Relaxed structures from a DFT study of one V atom on free-standing monolayer 1H-WS2 with one W vacancy

They can include metastable forms and reference structures, such as a clean host or a free molecule. Learned potentials proposed many of the starting structures, and made any amorphous part.

A slab (S54VW26, net moment 3 μB), relaxed in r2SCAN+rVV10:
81
Lattice="14.2655 8.2362 0 -14.2655 8.2362 0 0 0 17" pbc="T T F"
S -3.124 1.803 6.649
S -7.913 4.568 6.586
S -4.743 4.561 6.588
S -1.587 4.599 6.616
S 1.585 4.599 6.616
S 4.74 4.561 6.588
S 7.91 4.567 6.585
S -9.49 7.309 6.617
S -6.333 7.31 6.575
S -3.166 7.333 6.574
S -0.001 7.336 6.585
S 3.164 7.333 6.574
S 6.331 7.31 6.574
S 9.487 7.309 6.616
S -7.945 10.061 6.588
S -4.769 10.064 6.574
S -1.581 10.085 6.587
S 1.579 10.085 6.587
S 4.767 10.064 6.574
S 7.943 10.061 6.588
S -3.193 12.799 6.615
S 3.191 12.799 6.617
S -0.001 12.868 6.649
S 3.122 1.802 6.65
S -0.001 1.838 6.807
S -12.676 7.318 6.811
S 12.67 7.316 6.805
W -6.327 5.483 8.146
W 6.325 5.483 8.146
W -4.756 8.236 8.137
W 4.754 8.236 8.137
W -1.587 8.252 8.145
W 1.584 8.252 8.145
W -6.355 10.973 8.146
W 6.353 10.973 8.146
W -4.748 2.74 8.167
W 4.746 2.741 8.167
W -1.586 2.816 8.209
W 1.584 2.816 8.21
W -9.474 5.469 8.175
W -3.181 5.52 8.154
W -0.001 5.533 8.174
W 3.179 5.52 8.154
W 9.472 5.469 8.174
W -11.034 8.201 8.211
W -7.895 8.23 8.155
W 7.893 8.23 8.154
W 11.032 8.201 8.209
W -3.191 10.957 8.154
W -0.001 10.991 8.166
W 3.189 10.957 8.154
W -1.649 13.692 8.208
W 1.647 13.692 8.209
S -3.181 1.836 9.748
S 3.18 1.837 9.749
S -7.89 4.555 9.722
S -4.753 4.581 9.718
S 4.752 4.581 9.718
S 7.888 4.555 9.721
S -1.613 4.67 9.744
S 1.611 4.671 9.744
S -9.414 7.296 9.746
S -6.315 7.311 9.712
S -3.175 7.348 9.711
S 3.173 7.348 9.711
S 6.313 7.311 9.711
S 9.413 7.296 9.744
S -0.001 7.362 9.721
S -4.777 10.049 9.711
S 4.775 10.049 9.711
S -7.922 10.061 9.718
S -1.592 10.066 9.717
S 1.589 10.066 9.718
S 7.921 10.061 9.718
S -3.241 12.74 9.744
S 3.239 12.74 9.745
S -0.002 12.801 9.747
S 0 2.16 9.928
S -12.395 7.156 9.929
S 12.393 7.155 9.926
V 14.264 8.235 10.426

A slab (S54VW26, net moment 3 μB), relaxed in r2SCAN+rVV10:
81
Lattice="14.2655 8.2362 0 -14.2655 8.2362 0 0 0 17" pbc="T T F"
S -3.168 1.829 6.937
S 3.166 1.829 6.937
S -7.918 4.571 6.936
S -4.752 4.574 6.937
S -1.583 4.58 6.938
S 1.581 4.58 6.938
S 4.749 4.575 6.938
S 7.916 4.571 6.936
S -9.505 7.317 6.938
S -6.337 7.317 6.935
S -3.17 7.323 6.935
S -0.001 7.328 6.937
S 3.168 7.323 6.936
S 6.335 7.318 6.936
S 9.502 7.317 6.938
S -7.93 10.062 6.938
S -4.76 10.064 6.937
S -1.586 10.071 6.937
S 1.584 10.071 6.937
S 4.757 10.064 6.937
S 7.927 10.062 6.938
S -3.186 12.807 6.936
S -0.001 12.826 6.943
S 3.183 12.807 6.936
S -0.001 1.805 6.971
S -12.701 7.332 6.978
S 12.699 7.332 6.978
V -0.001 0.025 8.5
W -4.751 2.743 8.5
W -1.589 2.748 8.5
W 1.587 2.748 8.5
W 4.749 2.743 8.5
W -9.502 5.488 8.5
W -6.337 5.488 8.5
W -3.168 5.494 8.499
W -0.001 5.498 8.5
W 3.166 5.494 8.5
W 6.335 5.488 8.5
W 9.499 5.488 8.5
W -11.093 8.231 8.5
W -7.92 8.231 8.5
W -4.756 8.235 8.5
W -1.587 8.241 8.5
W 1.585 8.241 8.5
W 4.753 8.235 8.5
W 7.917 8.232 8.5
W 11.091 8.231 8.5
W -6.347 10.978 8.5
W -3.174 10.979 8.5
W -0.001 10.993 8.5
W 3.171 10.979 8.5
W 6.345 10.978 8.5
W -1.61 13.723 8.5
W 1.608 13.722 8.5
S -0.001 1.805 10.028
S -12.701 7.333 10.021
S 12.699 7.332 10.021
S -3.167 1.829 10.062
S 3.166 1.829 10.063
S -7.918 4.571 10.064
S -4.751 4.574 10.062
S -1.583 4.58 10.061
S 1.581 4.58 10.062
S 4.749 4.574 10.063
S 7.916 4.571 10.064
S -9.505 7.317 10.062
S -6.337 7.317 10.065
S -3.17 7.323 10.064
S -0.001 7.328 10.063
S 3.168 7.323 10.064
S 6.335 7.317 10.065
S 9.503 7.317 10.062
S -7.93 10.062 10.062
S -4.759 10.064 10.063
S -1.586 10.071 10.062
S 1.583 10.071 10.063
S 4.757 10.064 10.063
S 7.927 10.062 10.063
S -3.185 12.807 10.064
S -0.001 12.826 10.056
S 3.183 12.807 10.064
